Relaxed structures: R-3 CaSnF6(01-12) on I-42d CuGaS2(101)

2 cells of CaSnF6(01-12) on 2 of CuGaS2(101), with [2-1-10] along [010]; the film is strained by +2.5% and −0.4% in the plane and +0.1% along its normal. The learned potential PET-MAD placed the film on the substrate, for up to three pairs of terminations. DFT then relaxed up to 6 Å on each side of the interface, with the rest of the substrate held and the rest of the film rigid, and the same atoms of each slab alone.

The interface (10 Ca, 20 Cu, 60 F, 20 Ga, 40 S and 10 Sn atoms), relaxed in r2SCAN+rVV10:
160
Lattice="5.3055 0 0 0 11.7306 0 0 0 56" pbc="T T F"
S 3.659 1.563 6.609
S 1.006 7.428 6.609
Cu 5.232 0.267 7.163
Cu 2.58 6.132 7.163
Cu 5.001 2.854 7.815
Cu 2.348 8.719 7.815
S 4.074 4.95 8.115
S 1.421 10.816 8.115
Ga 2.738 0.956 8.566
Ga 0.085 6.821 8.566
S 1.361 2.685 9.271
S 4.013 8.55 9.271
Ga 2.645 4.486 9.861
Ga 5.298 10.351 9.861
S 3.971 0.38 10.445
S 1.318 6.245 10.445
Cu 0.001 2.138 11.022
Cu 2.654 8.004 11.022
S 3.982 3.899 11.622
S 1.329 9.764 11.622
Cu 0 5.665 12.213
Cu 2.653 11.53 12.213
S 1.326 1.565 12.803
S 3.979 7.43 12.803
Ga 2.653 3.332 13.396
Ga 0 9.197 13.396
S 1.324 5.098 13.988
S 3.977 10.964 13.988
Ga 0 0.999 14.579
Ga 2.653 6.865 14.579
S 3.979 2.767 15.173
S 1.326 8.632 15.173
Cu 0 4.532 15.762
Cu 2.653 10.397 15.762
S 1.329 0.433 16.354
S 3.982 6.298 16.354
Cu 2.653 2.199 16.945
Cu 0 8.065 16.945
S 1.326 3.964 17.534
S 3.979 9.83 17.534
Ga 2.653 5.732 18.128
Ga 0 11.597 18.128
S 3.977 1.633 18.72
S 1.324 7.498 18.72
Ga 0 3.399 19.311
Ga 2.653 9.264 19.311
S 3.979 5.166 19.905
S 1.326 11.032 19.905
Cu 2.653 1.066 20.494
Cu 0 6.931 20.494
S 1.329 2.832 21.085
S 3.982 8.698 21.085
Cu 2.653 4.599 21.677
Cu 0 10.464 21.677
S 3.979 0.499 22.266
S 1.326 6.364 22.266
Ga 0 2.266 22.86
Ga 2.653 8.131 22.86
S 3.977 4.032 23.451
S 1.324 9.898 23.451
Ga 0.011 5.794 24.046
Ga 2.647 11.667 24.038
S 1.331 1.708 24.638
S 3.976 7.545 24.646
Cu 5.289 9.327 25.205
Cu 2.684 3.459 25.26
S 1.331 5.227 25.822
S 3.975 11.094 25.796
Cu 0.013 1.1 26.403
Cu 2.721 6.939 26.477
S 1.393 8.761 26.904
S 4.018 2.878 27.035
Ga 5.302 4.737 27.62
Ga 2.652 10.57 27.592
S 1.235 0.491 28.227
S 3.973 6.426 28.335
Ga 2.349 2.392 28.49
Ga 5.236 8.265 28.529
S 1.356 4.177 29.319
S 4.029 9.984 29.291
F 1.33 7.866 29.918
F 2.807 1.844 30.498
F 5.281 2.527 31.601
F 0.508 5.865 31.625
F 0.855 11.669 31.555
Ca 4.188 4.468 31.913
F 3.097 6.463 31.851
Sn 1.466 7.549 31.895
F 5.067 8.509 31.919
Sn 1.645 1.645 32.126
Ca 4.248 10.546 32.063
F 2.407 9.232 32.243
F 2.388 3.389 32.663
F 3.195 0.635 32.82
F 1.23 7.249 33.82
F 0.844 1.421 33.91
F 4.96 4.334 34.076
F 5.075 10.224 34.138
F 3.489 2.377 35.385
F 2.742 5.087 35.418
F 3.519 8.235 35.364
F 2.74 10.934 35.397
Ca 1.695 1.133 35.945
Sn 4.346 4.064 35.944
Ca 1.695 6.998 35.945
Sn 4.346 9.93 35.944
F 0.637 3.042 36.521
F 5.202 5.745 36.529
F 0.637 8.907 36.521
F 5.202 11.61 36.529
F 3.555 3.772 37.734
F 3.555 9.637 37.734
F 2.486 0.751 38.02
F 2.486 6.617 38.02
F 0.104 1.494 39.231
F 0.835 4.652 39.224
F 0.104 7.36 39.231
F 0.835 10.518 39.224
Sn 1.694 0.465 39.81
Ca 4.347 3.399 39.812
Sn 1.694 6.33 39.81
Ca 4.347 9.264 39.812
F 2.55 2.145 40.395
F 3.289 5.308 40.387
F 2.55 8.011 40.395
F 3.289 11.174 40.387
F 0.902 0.173 41.6
F 0.902 6.038 41.6
F 5.139 3.017 41.886
F 5.139 8.883 41.886
F 3.488 1.053 43.09
F 2.757 3.761 43.097
F 3.488 6.918 43.09
F 2.757 9.626 43.097
Sn 4.346 2.731 43.677
Ca 1.695 5.665 43.678
Sn 4.346 8.596 43.677
Ca 1.695 11.53 43.678
F 0.622 1.7 44.25
F 5.199 4.416 44.251
F 0.622 7.565 44.25
F 5.199 10.282 44.251
F 3.547 2.465 45.462
F 3.547 8.33 45.462
F 2.408 5.344 45.806
F 2.408 11.209 45.806
F 0.134 0.351 47.013
F 0.808 3.403 47.001
F 0.134 6.216 47.013
F 0.808 9.268 47.001
Ca 4.312 2.192 47.508
Ca 4.312 8.058 47.508
Sn 1.662 5.095 47.629
Sn 1.662 10.96 47.629
F 3.268 4.04 48.126
F 3.268 9.905 48.126
F 2.607 0.904 48.165
F 2.607 6.77 48.165
F 0.801 4.859 49.327
F 0.801 10.724 49.327

The strained slab of R-3 CaSnF6(01-12) alone (10 Ca, 60 F and 10 Sn atoms), relaxed in r2SCAN+rVV10:
80
Lattice="5.3055 0 0 0 11.7306 0 0 0 32" pbc="T T F"
F 2.794 8.654 6.669
F 2.921 0.668 6.755
F 0.902 6.171 7.183
F 0.7 2.907 7.323
F 0.211 8.777 7.684
F 0.507 0.164 7.806
Ca 4.069 10.483 8.047
Ca 4.748 4.667 8.081
Sn 1.819 7.705 8.074
Sn 1.879 1.546 8.169
F 3.155 3.082 8.25
F 3.34 6.415 8.258
F 2.594 9.153 9.164
F 3.036 0.383 9.275
F 1.058 6.993 9.757
F 1.012 1.905 9.899
F 5.037 10.204 10.138
F 5.164 4.388 10.184
F 3.527 2.375 11.374
F 2.795 5.074 11.377
F 3.586 8.155 11.476
F 2.703 10.869 11.568
Ca 1.719 1.115 11.966
Sn 4.371 4.046 11.965
Ca 1.719 6.98 11.966
Sn 4.371 9.911 11.965
F 0.661 3.024 12.541
F 5.226 5.726 12.55
F 0.661 8.889 12.541
F 5.226 11.592 12.55
F 3.579 3.754 13.755
F 3.579 9.619 13.755
F 2.51 0.733 14.041
F 2.51 6.598 14.041
F 0.859 4.634 15.245
F 0.859 10.499 15.245
F 0.129 1.476 15.251
F 0.129 7.342 15.251
Sn 1.718 0.447 15.831
Ca 4.371 3.381 15.832
Sn 1.718 6.312 15.831
Ca 4.371 9.246 15.832
F 2.574 2.127 16.416
F 3.313 5.29 16.408
F 2.574 7.992 16.416
F 3.313 11.155 16.408
F 0.926 0.155 17.621
F 0.926 6.02 17.621
F 5.163 2.999 17.907
F 5.163 8.864 17.907
F 3.512 1.035 19.111
F 2.781 3.742 19.117
F 3.512 6.9 19.111
F 2.781 9.608 19.117
Sn 4.371 2.713 19.697
Ca 1.719 5.647 19.698
Sn 4.371 8.578 19.697
Ca 1.719 11.512 19.698
F 0.646 1.682 20.271
F 5.224 4.398 20.272
F 0.646 7.547 20.271
F 5.224 10.263 20.272
F 3.571 2.447 21.483
F 3.571 8.312 21.483
F 2.432 5.326 21.827
F 2.432 11.191 21.827
F 0.158 0.333 23.033
F 0.832 3.385 23.022
F 0.158 6.198 23.033
F 0.832 9.25 23.022
Ca 4.336 2.174 23.528
Ca 4.336 8.04 23.528
Sn 1.686 5.077 23.649
Sn 1.686 10.942 23.649
F 3.292 4.022 24.147
F 3.292 9.887 24.147
F 2.632 0.886 24.186
F 2.632 6.751 24.186
F 0.825 4.84 25.347
F 0.825 10.706 25.347

The interface (10 Ca, 20 Cu, 60 F, 20 Ga, 40 S and 10 Sn atoms), relaxed in r2SCAN+rVV10:
160
Lattice="5.3055 0 0 0 11.7306 0 0 0 56" pbc="T T F"
S 3.98 5.031 6.556
S 1.327 10.896 6.556
S 1.266 2.735 7.543
S 3.919 8.601 7.543
Ga 2.272 0.771 7.681
Ga 4.925 6.636 7.681
Ga 2.645 4.394 8.236
Ga 5.298 10.259 8.236
S 4.054 0.371 8.964
S 1.401 6.236 8.964
Cu 0.099 2.175 9.424
Cu 2.752 8.04 9.424
S 3.967 3.873 10.066
S 1.314 9.738 10.066
Cu 5.272 5.646 10.647
Cu 2.62 11.511 10.647
S 1.327 1.569 11.259
S 3.98 7.435 11.259
Ga 2.653 3.332 11.848
Ga 0 9.197 11.848
S 1.324 5.098 12.439
S 3.977 10.964 12.439
Ga 0 0.999 13.031
Ga 2.653 6.865 13.031
S 3.979 2.767 13.625
S 1.326 8.632 13.625
Cu 0 4.532 14.214
Cu 2.653 10.397 14.214
S 1.329 0.433 14.805
S 3.982 6.298 14.805
Cu 2.653 2.199 15.397
Cu 0 8.065 15.397
S 1.326 3.964 15.986
S 3.979 9.83 15.986
Ga 2.653 5.732 16.58
Ga 0 11.597 16.58
S 3.977 1.633 17.171
S 1.324 7.498 17.171
Ga 0 3.399 17.763
Ga 2.653 9.264 17.763
S 3.979 5.166 18.356
S 1.326 11.032 18.356
Cu 2.653 1.066 18.946
Cu 0 6.931 18.946
S 1.329 2.832 19.537
S 3.982 8.698 19.537
Cu 2.653 4.599 20.129
Cu 0 10.464 20.129
S 3.979 0.499 20.718
S 1.326 6.364 20.718
Ga 0 2.266 21.312
Ga 2.653 8.131 21.312
S 3.977 4.032 21.903
S 1.324 9.898 21.903
Ga 0 5.798 22.495
Ga 2.653 11.664 22.495
S 1.326 1.701 23.088
S 3.979 7.566 23.088
Cu 2.653 3.466 23.678
Cu 0 9.331 23.678
S 4 11.117 24.249
S 1.33 5.236 24.268
Cu 0.025 1.145 24.892
Cu 2.682 6.979 24.872
S 1.335 8.743 25.419
S 3.988 2.902 25.46
Ga 0.004 4.672 26.044
Ga 2.643 10.517 25.983
S 1.394 0.599 26.645
S 3.981 6.436 26.667
Ga 2.772 2.332 27.338
Ga 0.071 8.181 27.254
S 4.053 10.02 27.701
S 1.44 4.183 27.795
Cu 5.046 0.311 28.075
Cu 2.474 6.199 28.311
Cu 5.259 3.05 28.808
Cu 2.597 8.931 28.868
S 0.976 7.599 29.216
S 3.756 1.651 29.294
F 3.325 5.166 30.243
F 3.542 9.991 30.642
F 1.73 0.583 31.455
F 1.089 3.888 31.462
F 0.993 9.759 31.734
F 1.716 6.697 31.911
Ca 0.065 1.965 32.082
Sn 2.648 4.965 32.066
Ca 5.138 7.927 32.095
Sn 2.636 10.717 32.218
F 3.577 3.248 32.384
F 4.187 0.146 32.612
F 4.241 5.969 32.685
F 3.448 9.12 33.06
F 1.987 4.937 33.923
F 1.833 11.203 33.947
F 0.711 2.295 34.186
F 0.689 8.173 34.19
F 3.7 1.544 35.447
F 4.448 4.256 35.44
F 3.692 7.404 35.478
F 4.458 10.148 35.484
Sn 5.288 2.568 36.008
Ca 2.636 5.499 36.009
Sn 5.288 8.433 36.008
Ca 2.636 11.364 36.009
F 0.839 0.887 36.593
F 1.578 3.59 36.584
F 0.839 6.753 36.593
F 1.578 9.455 36.584
F 4.497 2.86 37.797
F 4.497 8.725 37.797
F 3.428 0.015 38.084
F 3.428 5.881 38.084
F 1.777 1.98 39.288
F 1.046 5.137 39.294
F 1.777 7.845 39.288
F 1.046 11.003 39.294
Sn 2.636 0.301 39.874
Ca 5.289 3.233 39.875
Sn 2.636 6.167 39.874
Ca 5.289 9.098 39.875
F 4.231 1.323 40.451
F 3.491 4.487 40.459
F 4.231 7.189 40.451
F 3.491 10.352 40.459
F 1.844 0.593 41.664
F 1.844 6.459 41.664
F 0.775 3.614 41.95
F 0.775 9.48 41.95
F 3.699 2.871 43.16
F 4.429 5.579 43.154
F 3.699 8.736 43.16
F 4.429 11.444 43.154
Ca 2.636 0.967 43.741
Sn 5.288 3.901 43.74
Ca 2.636 6.832 43.741
Sn 5.288 9.766 43.74
F 0.836 2.216 44.315
F 1.564 4.932 44.314
F 0.836 8.081 44.315
F 1.564 10.797 44.314
F 4.488 4.167 45.526
F 4.488 10.032 45.526
F 3.349 1.288 45.87
F 3.349 7.153 45.87
F 1.075 0.415 47.076
F 1.75 3.229 47.065
F 1.075 6.281 47.076
F 1.75 9.094 47.065
Ca 5.254 4.439 47.571
Ca 5.254 10.305 47.571
Sn 2.603 1.537 47.692
Sn 2.603 7.402 47.692
F 4.209 2.592 48.19
F 3.549 5.727 48.229
F 4.209 8.457 48.19
F 3.549 11.593 48.229
F 1.742 1.773 49.39
F 1.742 7.639 49.39
